Relaxed structures from a DFT study of gaseous Mg(NH2); name: amidomagnesium

They can include metastable forms and fragments. An ion may have rearranged or come apart. Learned potentials proposed many of the starting structures.

The neutral form of Mg(NH2) (2 H, 1 Mg and 1 N atoms, doublet), relaxed in ωB97X-D3(BJ):
4
pbc="F F F"
Mg 0.484 -0.802 1.448
N -0.048 0.082 -0.147
H 0.235 -0.157 -1.088
H -0.67 0.876 -0.214

The cation of Mg(NH2) (2 H, 1 Mg and 1 N atoms, charge +1, singlet), relaxed in ωB97X-D3(BJ):
4
pbc="F F F"
Mg 0.473 -0.782 1.388
N -0.046 0.078 -0.138
H 0.249 -0.163 -1.073
H -0.676 0.866 -0.178

The anion of Mg(NH2) (2 H, 1 Mg and 1 N atoms, charge -1, singlet), relaxed in ωB97X-D3(BJ):
4
pbc="F F F"
Mg 0.51 -0.843 1.495
N -0.055 0.092 -0.161
H 0.23 -0.134 -1.109
H -0.686 0.885 -0.225
